Relaxed structures: amorphous Al47Mg33Si20 oxide

A learned potential made each cell by melting and quenching, and set its density. DFT then relaxed only the atoms.

A cell of the glass (Al16Mg11O49Si7), relaxed in r2SCAN:
83
Lattice="10.0358 0 0 0 10.0358 0 0 0 10.0358" pbc="T T T"
Mg 5.299 2.543 0.011
O 4.775 0.706 0.122
Mg 3.796 5.627 0.09
Mg 2.852 0.749 0.176
O 3.624 8.276 0.152
O 8.941 1.243 0.473
O 7.098 3.17 0.507
O 9.866 3.945 0.804
O 6.663 5.951 0.992
O 4.357 4.004 1.163
O 9.779 9.165 1.238
O 1.835 2.138 1.256
Al 6.831 4.363 1.734
O 9.409 6.47 1.719
Mg 6.815 7.761 1.909
Al 3.489 8.422 1.91
Si 9.612 4.944 2.098
O 2.673 9.988 2.175
Mg 8.658 0.377 2.319
O 2.357 7.094 2.296
Mg 0.538 7.843 2.263
Si 2.268 1.472 2.67
Si 4.308 3.692 2.783
O 8.25 4.391 2.808
O 5.011 8.134 2.755
O 3.616 2.26 3.144
O 5.899 3.666 3.119
O 0.774 4.837 3.222
O 7.809 8.835 3.25
Al 2.223 5.809 3.495
O 3.631 4.881 3.598
O 1.03 1.54 3.665
O 8.324 1.391 3.966
O 0.43 8.543 4.201
Mg 7.348 3.586 4.512
Al 4.894 8.37 4.484
Al 8.741 8.328 4.635
Al 9.811 2.076 4.71
O 3.174 8.551 4.805
O 1.656 6.486 5.043
Al 7.169 0.632 5.123
O 5.555 9.884 5.134
O 8.514 6.699 5.216
Si 1.683 8.129 5.241
O 9.211 3.636 5.329
Mg 10.019 5.391 5.257
O 5.571 7.189 5.606
O 6.73 2.118 5.887
O 8.134 9.37 5.971
O 6.7 4.726 6.125
Al 7.056 6.399 6.165
O 0.137 1.677 6.353
O 3.721 1.443 6.735
O 1.304 8.69 6.694
Al 4.865 0.144 6.77
Al 6.633 3.314 7.141
O 2.969 4.053 7.053
Al 9.68 3.205 7.172
O 0.494 4.84 7.185
Mg 4.378 6.901 7.165
Mg 0.532 0.231 7.409
Si 3.667 2.723 7.688
O 2.543 6.578 7.71
O 4.137 8.857 7.743
Al 7.642 8.975 7.693
Si 1.961 5.102 7.827
O 7.368 7.179 7.79
O 6.253 10.008 7.901
O 5.208 3.089 8.135
O 8.107 3.299 8.081
Mg 2.355 8.358 8.463
O 9.047 9.507 8.559
O 5.088 6.035 8.746
O 0.263 2.619 8.793
O 2.905 2.406 9.074
Al 5.117 9.25 9.349
O 1.293 9.959 9.285
Al 6.538 6.686 9.394
O 2.051 4.843 9.461
Al 8.703 2.884 9.782
Si 9.789 9.997 9.926
Al 1.432 3.226 9.964
O 6.491 8.337 10.021

A cell of the glass (Al16Mg11O47Si6), relaxed in r2SCAN:
80
Lattice="9.8861 0 0 0 9.8861 0 0 0 9.8861" pbc="T T T"
O 7.671 7.381 0.128
O 0.203 8.652 0.134
Si 3.883 6.022 0.296
O 5.457 1.994 0.622
Al 5.691 0.253 0.744
Si 1.576 1.288 1.044
Mg 1.624 7.51 1.036
O 7.447 0.024 1.149
Al 8.128 1.646 1.15
Mg 6.737 5.888 1.093
O 0.246 6.067 1.108
Al 8.579 8.576 1.051
Al 1.234 4.333 1.234
O 2.782 5.254 1.234
O 4.939 6.513 1.424
O 9.871 1.458 1.45
O 2.233 2.73 1.459
O 1.899 0.119 2.149
O 4.67 9.782 2.117
Mg 4.309 2.545 2.178
O 7.556 2.207 2.736
O 2.815 7.451 2.702
O 8.849 8.113 2.735
O 4.908 4.281 2.797
O 7.635 5.135 2.76
Al 3.264 9.114 2.85
O 0.31 4.291 2.881
Al 3.861 5.892 2.93
Mg 9.347 6.157 2.95
Al 8.456 3.529 3.473
Mg 0.537 0.987 3.65
Al 6.152 4.987 3.773
O 2.673 5.006 4.07
O 2.178 2.162 4.238
O 5.213 6.397 4.208
Mg 6.57 1.036 4.28
O 4.717 1.62 4.398
Al 1.198 3.626 4.359
Si 8.531 8.36 4.364
O 9.575 2.615 4.505
O 2.836 9.611 4.577
O 7.022 8.919 4.685
O 7.182 4.045 4.891
O 8.85 6.845 4.898
O 9.526 9.564 4.854
Si 3.297 1.308 5.05
Si 2.48 5.532 5.612
O 1.8 6.994 5.642
Mg 5.626 7.725 5.596
O 1.189 4.539 5.917
Al 2.482 8.523 5.996
O 7.269 1.731 6.075
Si 7.264 3.313 6.363
Mg 9.52 5.689 6.405
Mg 8.757 0.565 6.53
O 3.755 5.375 6.548
O 2.986 1.329 6.638
O 4.093 8.449 6.582
O 8.599 3.917 7.105
O 6.025 3.809 7.295
O 6.189 6.85 7.404
O 1.414 9.075 7.385
Al 5.184 5.365 7.513
O 0.17 1.652 7.599
O 8.336 8.9 7.741
Al 1.723 0.951 7.787
O 9.721 6.526 8.149
Al 0.025 8.271 8.298
Al 9.284 2.957 8.482
Al 6.94 8.061 8.509
Mg 3.929 8.633 8.459
O 4.713 5.061 9.181
O 5.639 9.115 9.166
Mg 6.31 3.329 9.327
O 7.996 2.204 9.39
O 2.155 0.874 9.473
O 0.356 4.015 9.539
O 3.073 7.265 9.513
Al 9.171 5.58 9.558
O 7.614 4.798 9.696

A cell of the glass (Al16Mg11O49Si7), relaxed in r2SCAN:
83
Lattice="10.0358 0 0 0 10.0358 0 0 0 10.0358" pbc="T T T"
O 2.541 3.8 0.23
O 8.579 5.807 0.227
O 7.388 3.072 0.328
Si 3.833 8.834 0.369
O 0.189 2.723 0.536
O 4.718 2.212 0.889
O 4.683 7.578 0.922
Si 5.11 6.049 1.194
O 10.022 0.023 1.325
Al 6.39 2.104 1.447
Mg 8.759 3.744 1.6
O 7.12 0.586 1.746
Si 8.135 6.38 1.672
O 3.192 9.49 1.721
Al 0.445 1.578 1.904
O 6.555 5.929 1.937
O 8.269 7.918 1.875
Mg 3.443 3.286 1.956
Al 8.454 9.605 2.085
O 4.146 5.273 2.283
O 2.091 1.66 2.541
O 8.965 5.379 2.684
O 9.313 2.365 2.924
Si 3.066 0.406 3.01
O 6.23 3.027 2.979
O 2.306 6.723 3.56
O 4.373 1.1 3.663
Si 3.305 5.546 3.717
O 2.716 3.988 3.779
O 8.895 9.784 3.807
Mg 6.141 4.617 4.176
Al 5.822 1.909 4.3
O 2.479 9.703 4.349
Al 8.921 1.438 4.399
Al 9.341 5.535 4.444
O 9.62 7.234 4.657
O 4.538 5.753 4.814
Mg 1.464 7.898 4.793
Al 1.507 3.189 4.895
Al 8.531 8.534 5.046
O 7.335 1.498 5.098
O 7.829 4.894 5.075
O 0.627 4.66 5.242
O 0.336 1.898 5.274
O 5.331 3.121 5.523
O 6.907 8.158 5.491
Al 3.343 0.561 5.706
O 2.761 2.306 5.956
O 5.033 0.36 6.156
O 9.366 9.339 6.392
O 2.005 7.234 6.541
Al 4.653 6.087 6.594
Al 4.059 3.294 6.716
Al 5.925 8.94 6.658
Al 7.702 4.826 6.822
Mg 6.484 1.727 6.902
Mg 1.062 5.544 6.991
Mg 0.908 1.288 7.053
O 2.402 9.95 7.058
O 3.425 4.881 7.222
O 4.568 7.807 7.17
O 6.085 5.355 7.281
O 9.045 5.743 7.448
O 7.584 3.227 7.641
Al 2.837 8.327 7.568
O 7.139 9.76 7.771
Si 8.75 9.461 7.874
O 0.833 3.094 8.11
O 4.772 2.497 8.153
O 9.559 0.727 8.489
O 1.18 5.986 8.948
Al 9.556 6.48 8.947
O 9.349 8.282 8.869
Mg 8.842 2.56 8.953
Mg 6.13 3.991 8.954
Mg 2.969 5.346 9.201
O 2.589 8.389 9.395
O 2.252 1.357 9.522
Al 4.083 1.492 9.469
Si 1.495 2.83 9.549
O 4.659 9.884 9.528
Mg 0.837 9.544 9.689
O 4.907 5.263 9.859

A cell of the glass (Al16Mg11O49Si7), relaxed in r2SCAN:
83
Lattice="10.0358 0 0 0 10.0358 0 0 0 10.0358" pbc="T T T"
O 3.903 1.46 0.117
O 5.997 3.748 0.373
Si 0.411 2.399 0.462
O 0.356 0.778 0.598
O 7.685 5.826 0.614
Al 2.222 7.605 0.621
O 2.743 9.288 0.727
O 9.077 3.191 0.765
O 6.553 1.073 0.884
Al 7.58 4.079 1.093
O 3.584 6.547 1.123
O 7.357 8.495 1.203
Mg 9.561 9.347 1.643
O 0.78 7.66 1.683
O 1.405 2.733 1.768
Mg 2.005 0.708 1.927
Si 6.777 9.873 1.895
Al 7.338 6.906 1.96
O 0.492 5.175 2.539
Si 4.121 6.058 2.606
O 3.848 4.481 2.677
O 5.736 6.491 2.715
O 8.124 0.147 2.785
O 7.589 3.876 2.835
Al 2.714 3.198 2.925
Si 0.242 6.669 2.923
O 5.551 9.567 2.935
O 3.461 1.611 3.003
Mg 9.786 3.485 2.994
O 8.685 7.09 3.136
O 0.678 10.018 3.343
Al 4.697 0.755 3.895
O 3.51 6.838 3.887
Al 9.179 0.428 4.163
Al 7.333 2.797 4.171
O 8.987 2.144 4.259
O 1.667 3.317 4.344
O 0.828 7.056 4.421
O 5.999 1.703 4.655
Mg 5.504 7.336 4.676
Mg 1.725 9.807 4.954
O 3.68 9.96 5.086
Al 2.41 6.875 5.338
Mg 8.927 7.356 5.375
O 7.097 6.599 5.609
O 8.864 9.39 5.565
O 7.471 3.615 5.715
Si 1.461 2.78 5.836
O 1.109 1.22 6.055
O 4.205 7.475 6.215
Al 6.853 5.094 6.442
O 1.91 8.372 6.38
O 5.125 4.734 6.525
O 0.293 3.636 6.627
O 2.471 5.714 6.632
Mg 6.322 1.309 6.653
Al 3.899 9.2 6.651
O 2.787 2.932 6.821
Al 8.643 3.228 7.021
O 5.616 9.534 6.997
O 8.249 1.474 7.342
Al 4.144 6.051 7.332
O 9.79 7.001 7.281
Al 8.73 9.761 7.334
Al 4.313 3.476 7.504
Si 0.952 7.995 7.715
O 7.961 4.727 7.826
Mg 1.728 4.429 7.976
Mg 1.469 1.064 8.061
O 5.443 2.304 8.107
O 0.298 9.469 8.069
O 3.125 9.949 8.144
Al 6.056 8.45 8.347
O 7.791 8.529 8.259
O 5.516 6.721 8.421
O 3.701 4.72 8.643
Mg 8.266 6.515 8.65
O 1.772 7.354 8.976
O 1.071 2.783 9.073
O 5.116 9.109 9.652
Si 3.779 9.961 9.672
Al 5.536 2.121 9.931
Mg 5.037 5.436 9.916

A cell of the glass (Al16Mg11O49Si7), relaxed in r2SCAN:
83
Lattice="10.0358 0 0 0 10.0358 0 0 0 10.0358" pbc="T T T"
O 6.029 0.386 0.159
O 8.101 2.58 0.234
O 8.843 6.251 0.191
O 3.17 6.556 0.434
Si 4.034 7.9 0.385
Al 9.178 7.898 0.523
O 5.523 2.908 0.557
O 2.741 3.619 0.672
O 7.78 8.932 0.675
Mg 1.774 5.348 1.038
Si 7.016 2.979 1.334
O 3.549 1.16 1.501
Al 4.001 2.85 1.544
Al 6.937 0.038 1.707
O 4.233 8.62 1.837
O 1.779 9.389 1.892
O 7.233 4.331 2.109
O 0.309 4.721 2.091
Mg 8.583 5.796 2.166
O 9.757 7.783 2.206
Si 3.305 9.858 2.329
O 6.966 1.737 2.489
Si 0.53 8.981 2.909
O 9.763 0.318 3.092
O 4.524 3.506 3.063
O 6.724 9.285 3.226
O 6.945 6.616 3.38
Mg 6.057 4.884 3.6
Si 0.505 4.463 3.659
O 3.351 0.006 3.894
O 2.039 4.499 4.094
Si 6.775 7.994 4.161
O 9.829 3.127 4.265
O 1.107 8.434 4.335
Al 6.837 1.971 4.367
O 9.608 5.601 4.36
Al 9.737 1.396 4.46
Al 3.612 3.977 4.489
O 4.56 5.378 4.926
O 6.904 3.652 5.003
O 5.301 8.112 5.051
Al 4.508 9.789 5.137
O 5.712 0.943 5.231
O 8.196 1.263 5.205
Mg 9.881 7.22 5.425
O 7.886 8.04 5.393
O 0.938 1.027 5.638
Mg 8.762 4.312 5.747
Al 1.598 9.466 5.736
O 3.942 2.856 5.799
Al 4.828 6.641 6.056
O 3.25 9.57 6.395
Mg 7.035 0.566 6.689
Mg 5.887 4.035 6.693
O 6.301 6.038 6.805
O 0.493 8.612 6.811
O 9.068 6.061 6.894
Al 7.667 7.067 6.911
Mg 0.473 1.946 7.306
Si 3.529 2.962 7.347
O 3.747 7.154 7.324
O 1.958 3.193 7.517
O 9.129 3.462 7.625
Al 4.016 8.85 7.828
O 5.673 9.493 7.771
O 8.788 0.741 7.884
O 6.575 2.294 7.93
O 4.29 4.305 7.878
Al 9.473 9.158 8.077
O 7.924 8.257 8.178
O 3.91 1.745 8.369
Al 8.242 2.297 8.573
Mg 9.499 5.286 8.649
Mg 3.149 5.745 8.608
Al 5.441 1.707 9.184
O 1.297 5.006 9.183
O 0.906 1.722 9.312
Al 1.685 3.268 9.338
Al 6.588 8.888 9.28
O 3.252 9.006 9.423
O 0.239 8.839 9.579
O 5.445 7.636 9.719
Mg 1.65 0.093 10.012

A cell of the glass (Al16Mg11O47Si6), relaxed in r2SCAN:
80
Lattice="9.8861 0 0 0 9.8861 0 0 0 9.8861" pbc="T T T"
Mg 1.665 5.223 0.009
O 4.649 8.92 0.011
Al 8.214 6.592 0.369
Al 3.378 7.675 0.442
Si 6.216 8.806 0.467
O 6.499 7.213 0.626
O 6.573 2.055 0.714
O 7.638 4.907 0.713
O 1.679 8.224 0.695
O 9.421 1.199 0.836
O 5.031 4.351 0.801
Si 3.601 3.665 1.118
O 0.119 5.887 1.203
O 8.771 8.095 1.309
O 4.017 2.267 1.824
Al 0.502 7.516 1.801
Mg 5.345 5.96 1.904
O 6.568 9.562 1.893
O 2.609 4.544 2.016
O 3.931 7.262 2.034
Mg 8.863 4.524 2.136
Al 5.673 1.354 2.194
Si 9.848 1.464 2.438
O 1.515 1.078 2.739
Al 8.165 8.843 2.786
O 9.614 2.976 2.919
O 4.391 0.373 3.204
Al 3.133 1.576 3.242
O 8.784 0.526 3.292
O 6.479 2.304 3.471
O 0.156 8.026 3.452
Mg 3.862 8.465 3.472
O 5.047 5.005 3.615
O 7.905 4.806 3.92
Mg 3.054 4.642 3.952
O 7.254 7.964 4.039
Al 6.313 3.948 4.091
O 3.469 2.682 4.607
Mg 7.637 1.335 4.737
Mg 9.472 3.77 4.779
O 2.492 7.818 4.883
O 1.339 4.56 5.102
Al 0.784 8.324 5.097
Mg 8.067 6.378 5.153
O 4.869 8.338 5.196
Si 6.479 8.444 5.432
O 0.674 0.042 5.839
O 6.07 3.395 5.846
O 8.984 2.185 5.864
O 7.022 9.86 5.939
Al 4.384 2.771 6.112
O 9.686 7.25 6.084
Si 3.612 7.669 6.099
O 4.043 6.169 6.431
O 6.943 7.377 6.525
O 8.425 4.922 6.594
Si 0.12 1.258 6.744
Al 1.647 4.161 6.737
O 1.285 2.403 7.196
O 3.36 3.909 7.182
Al 7.131 3.904 7.222
O 4.242 1.627 7.4
Al 9.493 6.106 7.418
O 3.204 8.478 7.367
Mg 8.061 8.702 7.64
O 0.968 5.175 7.991
Al 4.245 5.368 7.982
O 9.319 0.574 8.111
Al 2.779 2.262 8.311
O 5.862 4.636 8.271
Mg 3.981 9.856 8.323
O 7.637 2.854 8.556
O 8.762 7.062 8.666
O 2.442 0.8 9.134
O 7.117 9.592 9.215
O 3.395 6.217 9.304
Al 7.948 1.346 9.518
O 2.741 3.465 9.629
Mg 0.859 0.013 9.696
Al 6.506 3.747 9.835
